Relaxed structures: I-42d AgInTe2(001) on I-42d CuGaSe2(110)

3 cells of AgInTe2(001) on 3 of CuGaSe2(110), with [010] along [1-11]; the film is strained by +4.6% and −1.1% in the plane and −2.5% along its normal. The learned potential PET-MAD placed the film on the substrate, for up to three pairs of terminations. DFT then relaxed up to 6 Å on each side of the interface, with the rest of the substrate held and the rest of the film rigid, and the same atoms of each slab alone.

The interface (21 Ag, 36 Cu, 36 Ga, 21 In, 72 Se and 42 Te atoms), relaxed in r2SCAN+rVV10:
228
Lattice="6.7912 0 0 0.2424 19.2926 0 0 0 60.48" pbc="T T F"
Se 3.39 2.473 7.655
Se 1.207 8.904 7.655
Se 5.816 15.335 7.655
Se 5.645 5.7 7.997
Se 3.462 12.131 7.997
Se 1.279 18.562 7.997
Ga 3.076 0.388 8.576
Cu 5.298 3.41 8.601
Ga 0.893 6.819 8.576
Cu 3.115 9.841 8.601
Ga 5.502 13.249 8.576
Cu 0.932 16.271 8.601
Cu 2.5 3.028 9.797
Cu 0.317 9.459 9.797
Cu 4.925 15.889 9.797
Ga 6.724 0.004 9.994
Se 0.097 2.422 10.01
Se 2.306 5.522 10.005
Ga 4.541 6.434 9.994
Se 4.706 8.853 10.01
Se 6.915 11.953 10.005
Ga 2.358 12.865 9.994
Se 2.523 15.284 10.01
Se 4.732 18.384 10.005
Se 3.437 2.401 11.941
Se 1.254 8.832 11.941
Se 5.863 15.263 11.941
Ga 5.724 3.226 11.965
Se 5.72 5.647 11.985
Cu 1.205 6.423 11.95
Ga 3.541 9.657 11.965
Se 3.537 12.078 11.985
Cu 5.814 12.854 11.95
Ga 1.358 16.087 11.965
Se 1.354 18.509 11.985
Cu 3.631 19.285 11.95
Cu 0 0 13.944
Ga 2.304 3.215 13.944
Se 2.343 5.639 13.928
Cu 4.608 6.431 13.944
Ga 0.121 9.646 13.944
Se 0.16 12.07 13.928
Cu 2.425 12.862 13.944
Ga 4.729 16.077 13.944
Se 4.769 18.501 13.928
Se 6.813 2.399 13.959
Se 4.63 8.83 13.959
Se 2.447 15.261 13.959
Ga 3.396 0 15.922
Se 3.435 2.424 15.937
Cu 5.7 3.215 15.922
Se 5.721 5.615 15.906
Ga 1.213 6.431 15.922
Se 1.252 8.855 15.937
Cu 3.517 9.646 15.922
Se 3.538 12.045 15.906
Ga 5.821 12.862 15.922
Se 5.86 15.286 15.937
Cu 1.334 16.077 15.922
Se 1.355 18.476 15.906
Ga 0 0 17.899
Se 0.039 2.424 17.884
Cu 2.304 3.215 17.899
Se 2.326 5.615 17.915
Ga 4.608 6.431 17.899
Se 4.647 8.855 17.884
Cu 0.121 9.646 17.899
Se 6.934 12.045 17.915
Ga 2.425 12.862 17.899
Se 2.465 15.286 17.884
Cu 4.729 16.077 17.899
Se 4.751 18.476 17.915
Cu 3.396 0 19.877
Se 3.417 2.399 19.862
Ga 5.7 3.215 19.877
Se 5.739 5.639 19.893
Cu 1.213 6.431 19.877
Se 1.234 8.83 19.862
Ga 3.517 9.646 19.877
Se 3.556 12.07 19.893
Cu 5.821 12.862 19.877
Se 5.842 15.261 19.862
Ga 1.334 16.077 19.877
Se 1.373 18.501 19.893
Se 2.343 5.639 21.84
Se 0.16 12.07 21.84
Se 4.769 18.501 21.84
Cu 0 0 21.855
Se 6.813 2.399 21.87
Ga 2.304 3.215 21.855
Cu 4.608 6.431 21.855
Se 4.63 8.83 21.87
Ga 0.121 9.646 21.855
Cu 2.425 12.862 21.855
Se 2.447 15.261 21.87
Ga 4.729 16.077 21.855
Ga 3.396 0 23.833
Se 3.435 2.424 23.848
Cu 5.7 3.215 23.833
Se 5.721 5.615 23.818
Ga 1.213 6.431 23.833
Se 1.252 8.855 23.848
Cu 3.517 9.646 23.833
Se 3.538 12.045 23.818
Ga 5.821 12.862 23.833
Se 5.86 15.286 23.848
Cu 1.334 16.077 23.833
Se 1.355 18.476 23.818
Se 6.811 2.419 25.779
Cu 2.286 3.213 25.798
Se 2.343 5.61 25.826
Ga 4.628 6.439 25.814
Se 4.7 8.868 25.777
Cu 0.153 9.69 25.789
Se 6.921 12.072 25.844
Ga 2.419 12.879 25.801
Se 2.401 15.292 25.818
Cu 4.678 16.072 25.797
Se 4.739 18.478 25.842
Ga 0.242 19.28 25.816
Se 1.353 8.803 27.643
Ga 5.63 3.205 27.748
Se 3.367 2.361 27.751
Se 5.8 5.627 27.787
Ga 3.6 9.669 27.786
Se 3.575 12.102 27.789
Cu 5.875 12.913 27.835
Se 5.693 15.319 27.831
Ga 1.207 16.057 27.82
Se 1.412 18.491 27.777
Cu 1.352 6.4 27.869
Cu 3.8 19.235 27.926
Cu 6.509 19.26 29.18
Cu 4.246 6.477 29.337
Ga 0.37 9.726 29.629
Se 6.737 2.289 29.689
Ga 2.19 3.28 29.665
Se 4.874 8.76 29.695
Se 0.154 12.115 29.809
Cu 2.417 12.918 29.761
Se 2.222 15.354 29.845
Ga 4.498 16.276 29.779
Se 2.182 5.624 29.947
Se 4.508 18.639 30.104
Te 4.233 12.335 31.449
Te 1.466 8.724 31.729
Te 3.125 2.291 31.973
In 5.822 3.675 32.053
In 5.049 15.191 32.112
Ag 0.496 6.032 32.167
In 4.103 9.551 32.325
Ag 1.6 12.474 32.386
Ag 1.804 0.041 33.152
Te 6.174 1.155 33.773
Te 2.428 4.42 33.763
Te 3.198 16.97 33.76
Te 5.623 7.616 33.896
Te 6.633 13.942 34.002
Te 2.749 10.957 34.466
Ag 4.53 18.909 35.308
In 0.834 9.089 35.386
In 0.884 2.718 35.476
Ag 4.188 5.81 35.473
In 1.3 15.842 35.469
Ag 4.716 12.707 35.553
Te 2.625 1.17 37.023
Te 6.04 4.396 37.016
Te 2.706 7.601 37.023
Te 6.12 10.827 37.016
Te 2.787 14.032 37.023
Te 6.201 17.258 37.016
Ag 4.343 2.78 38.543
Ag 4.423 9.21 38.543
Ag 4.504 15.641 38.543
In 0.979 5.995 38.554
In 1.059 12.425 38.554
In 1.14 18.856 38.554
Te 6.01 1.187 40.113
Te 2.66 4.37 40.11
Te 6.091 7.617 40.113
Te 2.741 10.801 40.11
Te 6.172 14.048 40.113
Te 2.821 17.232 40.11
Ag 0.935 2.787 41.638
In 4.372 5.996 41.642
Ag 1.016 9.218 41.638
In 4.453 12.427 41.642
Ag 1.096 15.649 41.638
In 4.534 18.858 41.642
Te 2.603 1.181 43.2
Te 6.061 4.386 43.207
Te 2.684 7.612 43.2
Te 6.142 10.816 43.207
Te 2.765 14.043 43.2
Te 6.223 17.247 43.207
In 4.334 2.779 44.738
Ag 0.987 5.995 44.727
In 4.415 9.21 44.738
Ag 1.068 12.426 44.727
In 4.495 15.641 44.738
Ag 1.149 18.857 44.727
Te 6.015 1.155 46.294
Te 2.655 4.402 46.297
Te 6.096 7.585 46.294
Te 2.736 10.833 46.297
Te 6.177 14.016 46.294
Te 2.817 17.264 46.297
In 0.99 2.76 47.809
Ag 4.178 6.177 47.826
In 1.071 9.191 47.809
Ag 4.259 12.608 47.826
In 1.151 15.621 47.809
Ag 4.339 19.039 47.826
Te 5.984 4.421 49.213
Te 6.065 10.852 49.213
Te 6.146 17.282 49.213
Te 2.607 1.305 49.593
Te 2.687 7.736 49.593
Te 2.768 14.166 49.593
In 0.387 0.01 50.688
In 0.468 6.44 50.688
In 0.549 12.871 50.688
Ag 5.413 2.521 51.015
Ag 5.494 8.951 51.015
Ag 5.575 15.382 51.015
Te 5.748 0.644 52.837
Te 5.829 7.075 52.837
Te 5.909 13.506 52.837

The strained slab of I-42d AgInTe2(001) alone (21 Ag, 21 In and 42 Te atoms), relaxed in r2SCAN+rVV10:
84
Lattice="6.7912 0 0 0.2424 19.2926 0 0 0 35.84" pbc="T T F"
Te 3.174 0.818 6.768
Te 3.253 7.248 6.766
Te 3.335 13.679 6.768
Ag 1.265 0.459 8.583
Ag 1.345 6.889 8.582
Ag 1.426 13.32 8.583
In 3.872 2.287 8.846
In 3.953 8.717 8.845
In 4.034 15.149 8.847
Te 2.532 4.437 10.024
Te 2.612 10.867 10.024
Te 2.693 17.298 10.024
Te 6.032 1.117 10.248
Te 6.113 7.548 10.248
Te 6.194 13.979 10.248
In 0.938 2.838 11.711
Ag 4.248 5.886 11.675
In 1.018 9.269 11.711
Ag 4.328 12.316 11.675
In 1.099 15.7 11.711
Ag 4.41 18.747 11.675
Te 2.607 1.185 13.27
Te 6.022 4.411 13.263
Te 2.688 7.616 13.27
Te 6.103 10.842 13.263
Te 2.769 14.047 13.27
Te 6.183 17.273 13.263
Ag 4.325 2.795 14.79
In 0.961 6.009 14.801
Ag 4.406 9.225 14.79
In 1.042 12.44 14.801
Ag 4.487 15.656 14.79
In 1.123 18.871 14.801
Te 5.993 1.201 16.36
Te 2.642 4.385 16.357
Te 6.074 7.632 16.36
Te 2.723 10.816 16.357
Te 6.154 14.063 16.36
Te 2.804 17.247 16.357
Ag 0.917 2.802 17.885
In 4.355 6.011 17.888
Ag 0.998 9.233 17.885
In 4.435 12.442 17.888
Ag 1.079 15.664 17.885
In 4.516 18.873 17.888
Te 2.586 1.196 19.447
Te 2.667 7.627 19.447
Te 2.747 14.057 19.447
Te 6.044 4.401 19.454
Te 6.124 10.831 19.454
Te 6.205 17.262 19.454
In 4.316 2.794 20.985
Ag 0.97 6.01 20.974
In 4.397 9.225 20.985
Ag 1.05 12.441 20.974
In 4.478 15.656 20.985
Ag 1.131 18.872 20.974
Te 5.997 1.169 22.541
Te 2.638 4.417 22.544
Te 6.078 7.6 22.541
Te 2.718 10.848 22.544
Te 6.159 14.031 22.541
Te 2.799 17.279 22.544
In 0.972 2.775 24.056
Ag 4.16 6.192 24.073
In 1.053 9.206 24.056
Ag 4.241 12.623 24.073
In 1.134 15.636 24.056
Ag 4.322 19.053 24.073
Te 5.966 4.436 25.46
Te 6.047 10.866 25.46
Te 6.128 17.297 25.46
Te 2.589 1.32 25.84
Te 2.67 7.75 25.84
Te 2.75 14.181 25.84
In 0.37 0.025 26.935
In 0.45 6.455 26.935
In 0.531 12.886 26.935
Ag 5.396 2.535 27.262
Ag 5.476 8.966 27.262
Ag 5.557 15.397 27.262
Te 5.73 0.659 29.084
Te 5.811 7.09 29.084
Te 5.892 13.521 29.084
